Relaxed structures from a DFT study of Pd on Cu's site at the intrinsic stacking fault on (111) in Cu (Fm-3m)

They can include metastable forms and reference structures, such as a clean host or a free molecule. Learned potentials proposed many of the starting structures, and made any amorphous part.

A guest at one site (Cu131Pd), relaxed in r2SCAN:
132
Lattice="7.5852 -4.3793 0 0 8.7586 0 0 0 22.7193" pbc="T T T"
Cu 5.055 -2.919 2.056
Cu 1.264 -0.731 2.053
Cu 3.792 -0.729 2.054
Cu 6.32 -0.729 2.056
Cu -0.001 1.46 2.053
Cu 2.529 1.46 2.053
Cu 5.058 1.46 2.056
Cu 1.264 3.648 2.054
Cu 6.322 3.65 2.054
Cu 3.793 3.65 2.056
Cu 0 5.838 2.056
Cu 2.529 5.838 2.056
Cu 6.32 -3.649 4.113
Cu 5.054 -1.458 4.116
Cu 7.584 -1.459 4.113
Cu 1.264 0.73 4.11
Cu 3.793 0.731 4.113
Cu 6.321 0.73 4.121
Cu 2.53 2.92 4.113
Cu 5.06 2.921 4.116
Cu 1.264 5.106 4.116
Cu 3.793 5.109 4.121
Cu 0 7.298 4.113
Cu 2.528 7.298 4.113
Cu 3.788 -2.188 6.182
Cu 6.314 -2.186 6.171
Cu 2.53 -0.001 6.168
Cu 5.053 0.003 6.182
Cu 1.264 2.191 6.168
Cu 3.799 2.194 6.171
Cu 6.325 2.191 6.182
Cu -0.001 4.375 6.182
Cu 2.529 4.375 6.182
Cu 5.06 4.382 6.182
Cu 7.584 4.378 6.168
Cu 1.264 6.561 6.171
Cu 5.049 -2.913 8.243
Cu 7.564 -2.907 8.206
Cu 3.785 -0.725 8.249
Cu 6.312 -0.726 8.243
Cu 2.549 1.472 8.206
Cu 5.064 1.466 8.243
Cu 1.264 3.641 8.249
Cu 3.802 3.653 8.243
Cu 6.329 3.654 8.249
Cu 0.002 5.829 8.243
Cu 2.527 5.829 8.243
Cu 1.264 8.005 8.206
Cu 5.048 -1.455 10.319
Cu 7.559 -1.43 10.318
Pd 1.264 0.73 10.311
Cu 3.832 0.738 10.318
Cu 6.321 0.73 10.319
Cu 2.555 2.95 10.318
Cu 5.065 2.924 10.319
Cu 7.572 2.882 10.318
Cu 1.264 5.099 10.319
Cu 3.793 5.109 10.319
Cu 6.282 5.117 10.318
Cu 2.541 7.261 10.318
Cu 5.051 -2.916 12.401
Cu 7.568 -2.91 12.431
Cu 3.788 -0.727 12.395
Cu 6.314 -0.726 12.401
Cu 2.546 1.47 12.431
Cu 5.063 1.464 12.401
Cu 1.264 3.644 12.395
Cu 3.799 3.653 12.401
Cu 6.326 3.652 12.395
Cu 0 5.832 12.401
Cu 2.528 5.832 12.401
Cu 1.264 8.009 12.431
Cu 5.056 -1.459 14.466
Cu 7.584 -1.455 14.473
Cu 1.264 0.73 14.473
Cu 3.797 0.729 14.473
Cu 6.321 0.73 14.469
Cu 2.53 2.924 14.473
Cu 5.058 2.92 14.466
Cu 7.582 2.916 14.473
Cu 1.264 5.108 14.466
Cu 3.793 5.109 14.469
Cu 6.316 5.108 14.473
Cu 2.532 7.295 14.473
Cu 3.794 -2.19 16.53
Cu 6.321 -2.189 16.531
Cu 0 0 16.531
Cu 2.529 0 16.531
Cu 5.058 -0.001 16.53
Cu 1.264 2.19 16.531
Cu 3.793 2.19 16.531
Cu 6.319 2.189 16.53
Cu 0 4.381 16.53
Cu 2.528 4.381 16.53
Cu 5.055 4.378 16.53
Cu 1.264 6.569 16.531
Cu 5.057 -2.92 18.591
Cu 1.264 -0.73 18.591
Cu 3.793 -0.73 18.591
Cu 6.322 -0.729 18.591
Cu 0 1.46 18.591
Cu 2.529 1.46 18.591
Cu 5.057 1.459 18.591
Cu 1.264 3.65 18.591
Cu 3.792 3.65 18.591
Cu 6.321 3.649 18.591
Cu -0.001 5.839 18.591
Cu 2.529 5.839 18.591
Cu 6.321 -3.649 20.652
Cu 2.528 -1.46 20.652
Cu 5.057 -1.46 20.651
Cu 1.264 0.73 20.652
Cu 3.792 0.73 20.652
Cu 6.321 0.73 20.653
Cu 0 2.919 20.652
Cu 2.528 2.919 20.652
Cu 5.057 2.92 20.651
Cu 1.264 5.109 20.651
Cu 3.793 5.109 20.653
Cu 0 7.299 20.652
Cu 3.793 -2.19 22.713
Cu 6.32 -2.189 22.713
Cu 0 0 22.712
Cu 2.528 0 22.712
Cu 5.057 0 22.713
Cu 1.264 2.19 22.712
Cu 3.793 2.19 22.713
Cu 6.321 2.19 22.713
Cu 0 4.379 22.713
Cu 2.528 4.379 22.713
Cu 5.057 4.379 22.713
Cu 1.264 6.568 22.713

A guest at one site (Cu131Pd), relaxed in r2SCAN:
132
Lattice="7.5852 -4.3793 0 0 8.7586 0 0 0 22.7193" pbc="T T T"
Cu 1.265 -0.731 2.05
Cu 3.792 -0.731 2.05
Cu -0.001 1.461 2.05
Cu 2.528 1.46 2.047
Cu 5.057 1.461 2.05
Cu 1.263 3.649 2.05
Cu 3.794 3.649 2.05
Cu 5.057 -2.92 2.057
Cu 6.318 -0.728 2.052
Cu 6.324 3.651 2.052
Cu 0 5.839 2.057
Cu 2.528 5.836 2.052
Cu 6.324 -3.647 4.117
Cu 5.053 -1.458 4.117
Cu 7.578 -1.456 4.107
Cu 1.263 0.729 4.105
Cu 3.794 0.729 4.105
Cu 6.318 0.733 4.117
Cu 2.528 2.921 4.105
Cu 5.064 2.923 4.107
Cu 1.263 5.105 4.117
Cu 3.793 5.105 4.117
Cu 0.004 7.3 4.117
Cu 2.528 7.291 4.107
Cu 2.528 -0.025 6.145
Cu 1.243 2.202 6.145
Cu 3.814 2.202 6.145
Cu 6.314 -2.185 6.179
Cu 0.004 0.002 6.184
Cu 5.052 0.002 6.184
Cu 7.578 0.004 6.179
Cu 6.328 2.194 6.179
Cu 2.528 4.374 6.184
Cu 5.064 4.383 6.179
Cu 1.264 6.56 6.179
Cu 3.792 6.56 6.179
Pd 2.528 1.46 8.245
Cu 5.057 -2.92 8.251
Cu 7.547 -2.919 8.251
Cu 3.811 -0.763 8.251
Cu 6.32 -0.729 8.252
Cu 5.095 1.461 8.251
Cu 1.244 3.682 8.251
Cu 3.812 3.682 8.251
Cu 6.322 3.65 8.252
Cu 0 5.839 8.251
Cu 2.528 5.838 8.252
Cu 1.246 7.995 8.251
Cu 2.528 -1.458 10.323
Cu 5.062 -1.464 10.328
Cu 6.327 0.727 10.328
Cu 0.002 2.919 10.323
Cu 5.055 2.919 10.323
Cu 7.58 2.916 10.328
Cu 1.263 5.116 10.328
Cu 3.793 5.116 10.328
Cu 6.315 5.107 10.328
Cu 1.246 0.719 10.356
Cu 3.811 0.719 10.356
Cu 2.528 2.941 10.356
Cu 5.057 -2.92 12.402
Cu 7.581 -2.918 12.405
Cu 3.793 -0.734 12.405
Cu 6.321 -0.73 12.399
Cu 2.528 1.46 12.404
Cu 5.061 1.461 12.405
Cu 6.321 3.65 12.399
Cu 1.261 3.652 12.405
Cu 3.796 3.652 12.405
Cu 0 5.839 12.402
Cu 2.528 5.839 12.399
Cu 1.263 8.024 12.405
Cu 2.528 -1.46 14.468
Cu 5.058 -1.46 14.467
Cu 1.264 0.73 14.467
Cu 3.793 0.73 14.467
Cu 6.322 0.729 14.467
Cu -0.001 2.92 14.468
Cu 2.528 2.92 14.467
Cu 5.057 2.92 14.468
Cu 7.584 2.919 14.467
Cu 1.265 5.111 14.467
Cu 3.792 5.111 14.467
Cu 6.32 5.108 14.467
Cu 3.793 -2.189 16.528
Cu 6.321 -2.19 16.528
Cu 0 0 16.526
Cu 2.528 0 16.527
Cu 5.057 0 16.526
Cu 1.264 2.19 16.527
Cu 3.793 2.19 16.527
Cu 6.321 2.189 16.528
Cu 0.001 4.38 16.528
Cu 2.528 4.379 16.526
Cu 5.056 4.38 16.528
Cu 1.264 6.569 16.528
Cu 5.057 -2.92 18.589
Cu 1.264 -0.73 18.588
Cu 3.793 -0.73 18.588
Cu 6.321 -0.73 18.587
Cu 0 1.46 18.588
Cu 2.528 1.46 18.588
Cu 5.057 1.46 18.588
Cu 1.264 3.649 18.588
Cu 3.792 3.649 18.588
Cu 6.321 3.649 18.587
Cu 0 5.839 18.589
Cu 2.528 5.839 18.587
Cu 6.321 -3.65 20.649
Cu 2.528 -1.46 20.649
Cu 5.057 -1.46 20.649
Cu 1.264 0.73 20.648
Cu 3.793 0.73 20.648
Cu 6.321 0.73 20.649
Cu -0.001 2.92 20.649
Cu 2.528 2.919 20.648
Cu 5.057 2.92 20.649
Cu 1.264 5.109 20.649
Cu 3.792 5.109 20.649
Cu 0 7.299 20.649
Cu 3.793 -2.191 22.711
Cu 6.32 -2.189 22.711
Cu 0.001 0 22.709
Cu 2.528 -0.001 22.708
Cu 5.056 0 22.709
Cu 1.264 2.19 22.708
Cu 3.793 2.19 22.708
Cu 6.322 2.19 22.711
Cu -0.001 4.38 22.711
Cu 2.528 4.378 22.709
Cu 5.057 4.38 22.711
Cu 1.264 6.568 22.711

A guest at one site (Cu131Pd), relaxed in r2SCAN:
132
Lattice="7.5852 -4.3793 0 0 8.7586 0 0 0 22.7193" pbc="T T T"
Cu 5.05 -2.916 2.044
Cu 1.265 -0.731 2.042
Cu 0 1.461 2.042
Cu 2.535 1.464 2.044
Cu 6.32 3.649 2.042
Cu 0 5.832 2.044
Cu 3.789 -0.727 2.053
Cu 6.32 -0.734 2.053
Cu 5.061 1.461 2.053
Cu 1.265 3.645 2.053
Cu 3.796 3.652 2.053
Cu 2.524 5.84 2.053
Cu 6.3 -3.637 4.082
Cu 2.524 -1.457 4.119
Cu 5.049 -1.456 4.115
Cu 1.285 0.742 4.082
Cu 3.8 0.734 4.115
Cu 6.321 0.722 4.115
Cu 0 2.915 4.119
Cu 2.536 2.924 4.115
Cu 5.061 2.922 4.119
Cu 1.264 5.101 4.115
Cu 3.785 5.114 4.115
Cu 0 7.275 4.082
Cu 3.792 -2.19 6.187
Cu 6.302 -2.156 6.187
Pd 0 0 6.186
Cu 2.567 0 6.187
Cu 5.057 0 6.187
Cu 1.283 2.223 6.187
Cu 3.793 2.19 6.187
Cu 6.302 2.156 6.187
Cu 0 4.379 6.187
Cu 2.528 4.379 6.187
Cu 5.018 4.379 6.187
Cu 1.283 6.536 6.187
Cu 5.06 -2.922 8.254
Cu 1.285 -0.742 8.29
Cu 3.799 -0.734 8.259
Cu 6.321 -0.722 8.259
Cu 0 1.484 8.29
Cu 2.525 1.458 8.254
Cu 5.05 1.456 8.259
Cu 3.786 3.645 8.259
Cu 6.3 3.638 8.29
Cu 1.264 3.657 8.259
Cu 0 5.843 8.254
Cu 2.535 5.835 8.259
Cu 6.32 -3.649 10.334
Cu 2.534 -1.463 10.333
Cu 5.06 -1.461 10.325
Cu 1.266 0.731 10.334
Cu 3.79 0.728 10.325
Cu 6.32 0.733 10.325
Cu 0 2.926 10.333
Cu 2.525 2.918 10.325
Cu 5.051 2.916 10.333
Cu 1.265 5.113 10.325
Cu 3.795 5.107 10.325
Cu 0 7.297 10.334
Cu 5.055 -2.919 12.4
Cu 1.264 -0.73 12.401
Cu 3.794 -0.73 12.399
Cu 6.321 -0.728 12.399
Cu 0 1.46 12.401
Cu 2.53 1.461 12.4
Cu 5.055 1.459 12.399
Cu 3.791 3.649 12.399
Cu 6.321 3.649 12.401
Cu 1.265 3.651 12.399
Cu 0 5.838 12.4
Cu 2.53 5.838 12.399
Cu 6.32 -3.649 14.464
Cu 2.529 -1.46 14.463
Cu 5.058 -1.459 14.464
Cu 1.265 0.73 14.464
Cu 3.793 0.729 14.464
Cu 6.32 0.73 14.464
Cu 0 2.92 14.463
Cu 2.527 2.92 14.464
Cu 5.056 2.919 14.463
Cu 1.265 5.11 14.464
Cu 3.793 5.108 14.464
Cu 0 7.298 14.464
Cu 3.793 -2.19 16.523
Cu 6.321 -2.19 16.524
Cu 0 0 16.524
Cu 2.528 0 16.524
Cu 5.057 0 16.525
Cu 1.264 2.19 16.524
Cu 3.792 2.19 16.523
Cu 6.321 2.19 16.524
Cu 0 4.379 16.523
Cu 2.528 4.379 16.525
Cu 5.057 4.379 16.524
Cu 1.264 6.569 16.524
Cu 5.056 -2.919 18.585
Cu 1.264 -0.73 18.584
Cu 3.793 -0.73 18.585
Cu 6.321 -0.73 18.585
Cu 0 1.46 18.584
Cu 2.529 1.46 18.585
Cu 5.057 1.46 18.585
Cu 1.264 3.649 18.585
Cu 3.793 3.649 18.585
Cu 6.321 3.649 18.584
Cu 0 5.838 18.585
Cu 2.529 5.839 18.585
Cu 6.321 -3.649 20.644
Cu 2.528 -1.459 20.645
Cu 5.056 -1.459 20.647
Cu 1.265 0.73 20.644
Cu 3.794 0.73 20.647
Cu 6.321 0.729 20.647
Cu 0 2.919 20.645
Cu 2.529 2.92 20.647
Cu 5.057 2.92 20.645
Cu 1.265 5.108 20.647
Cu 3.792 5.109 20.647
Cu 0 7.298 20.644
Cu 3.79 -2.188 22.707
Cu 6.32 -2.19 22.705
Cu 0 0 22.703
Cu 2.529 0.001 22.705
Cu 5.057 0 22.712
Cu 1.265 2.19 22.705
Cu 3.795 2.191 22.707
Cu 6.321 2.189 22.705
Cu 0 4.376 22.707
Cu 2.528 4.379 22.712
Cu 5.056 4.38 22.705
Cu 1.264 6.568 22.705

A guest at one site (Cu131Pd), relaxed in r2SCAN:
132
Lattice="7.5852 -4.3793 0 0 8.7586 0 0 0 22.7193" pbc="T T T"
Cu 5.057 -2.92 2.059
Cu 7.547 -2.92 2.059
Cu 3.812 -0.763 2.059
Cu 6.321 -0.73 2.059
Pd 2.528 1.46 2.059
Cu 5.095 1.46 2.059
Cu 6.321 3.649 2.059
Cu 1.245 3.683 2.059
Cu 3.812 3.683 2.059
Cu 0 5.839 2.059
Cu 2.528 5.839 2.059
Cu 1.245 7.996 2.059
Cu 2.528 -1.455 4.127
Cu 5.064 -1.464 4.132
Cu 6.328 0.726 4.132
Cu 0.004 2.917 4.127
Cu 5.053 2.917 4.127
Cu 7.578 2.916 4.132
Cu 1.264 5.117 4.132
Cu 3.792 5.117 4.132
Cu 6.314 5.105 4.132
Cu 1.243 0.718 4.163
Cu 3.813 0.718 4.163
Cu 2.528 2.943 4.163
Cu 3.793 -2.186 6.193
Cu 6.324 -2.192 6.193
Cu 2.528 -0.001 6.204
Cu 5.063 -0.004 6.202
Cu 1.263 2.19 6.204
Cu 3.794 2.19 6.204
Cu 6.318 2.187 6.193
Cu 0.004 4.378 6.193
Cu 2.528 4.387 6.202
Cu 5.053 4.378 6.193
Cu 7.579 4.376 6.202
Cu 1.263 6.573 6.193
Cu 5.057 -2.92 8.253
Cu 1.263 -0.73 8.26
Cu 3.794 -0.73 8.26
Cu 6.324 -0.731 8.257
Cu 0 1.459 8.26
Cu 2.528 1.46 8.262
Cu 5.057 1.459 8.26
Cu 6.318 3.648 8.257
Cu 1.265 3.65 8.26
Cu 3.792 3.65 8.26
Cu 0 5.839 8.253
Cu 2.528 5.842 8.257
Cu 6.32 -3.65 10.322
Cu 2.528 -1.459 10.323
Cu 5.057 -1.461 10.322
Cu 1.264 0.73 10.324
Cu 3.793 0.73 10.324
Cu 6.322 0.73 10.322
Cu 0.001 2.919 10.323
Cu 2.528 2.92 10.324
Cu 5.056 2.919 10.323
Cu 1.264 5.11 10.322
Cu 3.793 5.11 10.322
Cu -0.001 7.298 10.322
Cu 5.057 -2.92 12.394
Cu 1.264 -0.73 12.394
Cu 3.793 -0.73 12.394
Cu 6.321 -0.73 12.392
Cu 0 1.46 12.394
Cu 2.528 1.46 12.394
Cu 5.057 1.46 12.394
Cu 1.264 3.65 12.394
Cu 3.793 3.65 12.394
Cu 6.321 3.65 12.392
Cu 0 5.839 12.394
Cu 2.528 5.839 12.392
Cu 6.321 -3.65 14.458
Cu 2.528 -1.46 14.458
Cu 5.057 -1.46 14.458
Cu 1.264 0.73 14.457
Cu 3.793 0.73 14.457
Cu 6.321 0.73 14.458
Cu -0.001 2.92 14.458
Cu 2.528 2.92 14.457
Cu 5.057 2.92 14.458
Cu 1.264 5.109 14.458
Cu 3.792 5.109 14.458
Cu 0 7.299 14.458
Cu 3.793 -2.191 16.519
Cu 6.32 -2.19 16.519
Cu 0.001 0 16.517
Cu 2.528 0 16.516
Cu 5.056 0 16.517
Cu 1.264 2.19 16.516
Cu 3.793 2.19 16.516
Cu 6.322 2.19 16.519
Cu -0.001 4.38 16.519
Cu 2.528 4.379 16.517
Cu 5.057 4.38 16.519
Cu 1.264 6.568 16.519
Cu 5.057 -2.92 18.584
Cu 1.265 -0.731 18.577
Cu 3.792 -0.731 18.577
Cu 6.318 -0.728 18.579
Cu 0 1.461 18.577
Cu 2.528 1.46 18.575
Cu 5.057 1.461 18.577
Cu 1.263 3.649 18.577
Cu 3.794 3.649 18.577
Cu 6.324 3.651 18.579
Cu 0 5.839 18.584
Cu 2.528 5.836 18.579
Cu 6.324 -3.647 20.644
Cu 5.053 -1.458 20.644
Cu 7.579 -1.456 20.635
Cu 1.263 0.729 20.633
Cu 3.794 0.729 20.633
Cu 6.318 0.733 20.644
Cu 2.528 2.921 20.633
Cu 5.063 2.923 20.635
Cu 1.263 5.105 20.644
Cu 3.793 5.105 20.644
Cu 0.004 7.3 20.644
Cu 2.528 7.291 20.635
Cu 6.314 -2.185 22.706
Cu 0.004 0.002 22.711
Cu 2.528 -0.024 22.674
Cu 5.053 0.002 22.711
Cu 7.578 0.004 22.706
Cu 1.243 2.202 22.674
Cu 3.813 2.202 22.674
Cu 6.328 2.194 22.706
Cu 2.528 4.375 22.711
Cu 5.064 4.383 22.706
Cu 1.264 6.561 22.706
Cu 3.792 6.561 22.706

A guest at one site (Cu131Pd), relaxed in r2SCAN:
132
Lattice="7.5852 -4.3793 0 0 8.7586 0 0 0 22.7193" pbc="T T T"
Cu 5.061 -2.922 2.063
Cu 1.285 -0.742 2.1
Cu 3.8 -0.734 2.068
Cu 6.321 -0.722 2.068
Cu 0 1.484 2.1
Cu 2.524 1.457 2.063
Cu 5.049 1.456 2.068
Cu 3.786 3.645 2.068
Cu 6.3 3.637 2.1
Cu 1.264 3.658 2.068
Cu 0 5.844 2.063
Cu 2.536 5.835 2.068
Cu 6.32 -3.649 4.14
Cu 2.535 -1.463 4.139
Cu 5.061 -1.461 4.129
Cu 1.265 0.731 4.14
Cu 3.789 0.727 4.129
Cu 6.32 0.734 4.129
Cu 0 2.927 4.139
Cu 2.525 2.918 4.129
Cu 5.05 2.916 4.139
Cu 1.265 5.113 4.129
Cu 3.796 5.106 4.129
Cu 0 7.297 4.14
Cu 3.795 -2.191 6.194
Cu 6.321 -2.189 6.197
Cu 0 0 6.199
Cu 2.529 -0.001 6.197
Cu 5.057 0 6.19
Cu 1.264 2.19 6.197
Cu 3.79 2.188 6.194
Cu 6.32 2.19 6.197
Cu 0 4.382 6.194
Cu 2.528 4.379 6.19
Cu 5.056 4.378 6.197
Cu 1.265 6.569 6.197
Cu 5.057 -2.92 8.256
Cu 1.265 -0.73 8.257
Cu 3.794 -0.73 8.254
Cu 6.321 -0.729 8.254
Cu 0 1.46 8.257
Cu 2.528 1.459 8.256
Cu 5.056 1.459 8.254
Cu 3.792 3.649 8.254
Cu 6.321 3.649 8.257
Cu 1.265 3.65 8.254
Cu 0 5.84 8.256
Cu 2.529 5.838 8.254
Cu 6.321 -3.649 10.32
Cu 2.529 -1.46 10.319
Cu 5.057 -1.46 10.32
Cu 1.264 0.73 10.32
Cu 3.792 0.73 10.32
Cu 6.321 0.73 10.32
Cu 0 2.92 10.319
Cu 2.528 2.919 10.32
Cu 5.056 2.919 10.319
Cu 1.264 5.109 10.32
Cu 3.793 5.109 10.32
Cu 0 7.299 10.32
Cu 5.056 -2.919 12.391
Cu 1.264 -0.73 12.389
Cu 3.792 -0.73 12.39
Cu 6.321 -0.73 12.39
Cu 0 1.46 12.389
Cu 2.529 1.46 12.391
Cu 5.057 1.46 12.39
Cu 1.264 3.649 12.39
Cu 3.793 3.649 12.39
Cu 6.321 3.649 12.389
Cu 0 5.838 12.391
Cu 2.528 5.839 12.39
Cu 6.321 -3.649 14.453
Cu 2.528 -1.459 14.454
Cu 5.056 -1.459 14.455
Cu 1.265 0.73 14.453
Cu 3.794 0.73 14.455
Cu 6.321 0.729 14.455
Cu 0 2.919 14.454
Cu 2.529 2.92 14.455
Cu 5.057 2.92 14.454
Cu 1.265 5.108 14.455
Cu 3.792 5.109 14.455
Cu 0 7.298 14.453
Cu 3.79 -2.188 16.515
Cu 6.32 -2.19 16.513
Cu 0 0 16.511
Cu 2.529 0.001 16.513
Cu 5.057 0 16.52
Cu 1.265 2.19 16.513
Cu 3.795 2.191 16.515
Cu 6.321 2.189 16.513
Cu 0 4.376 16.515
Cu 2.528 4.379 16.52
Cu 5.056 4.38 16.513
Cu 1.264 6.568 16.513
Cu 5.05 -2.916 18.571
Cu 1.265 -0.731 18.569
Cu 3.789 -0.727 18.58
Cu 6.32 -0.734 18.58
Cu 0 1.461 18.569
Cu 2.535 1.463 18.571
Cu 5.061 1.461 18.58
Cu 1.265 3.645 18.58
Cu 6.32 3.649 18.569
Cu 3.796 3.652 18.58
Cu 0 5.832 18.571
Cu 2.525 5.84 18.58
Cu 6.3 -3.637 20.61
Cu 2.524 -1.457 20.647
Cu 5.049 -1.456 20.642
Cu 1.285 0.742 20.61
Cu 3.8 0.734 20.642
Cu 6.321 0.722 20.642
Cu 0 2.915 20.647
Cu 2.536 2.923 20.642
Cu 5.061 2.922 20.647
Cu 1.264 5.101 20.642
Cu 3.786 5.114 20.642
Cu 0 7.275 20.61
Cu 3.793 -2.19 22.714
Cu 6.302 -2.156 22.714
Pd 0 0 22.714
Cu 2.567 0 22.714
Cu 5.057 0 22.714
Cu 1.283 2.223 22.714
Cu 3.793 2.19 22.714
Cu 6.302 2.156 22.714
Cu 0 4.379 22.714
Cu 2.528 4.379 22.714
Cu 5.018 4.379 22.714
Cu 1.283 6.536 22.714
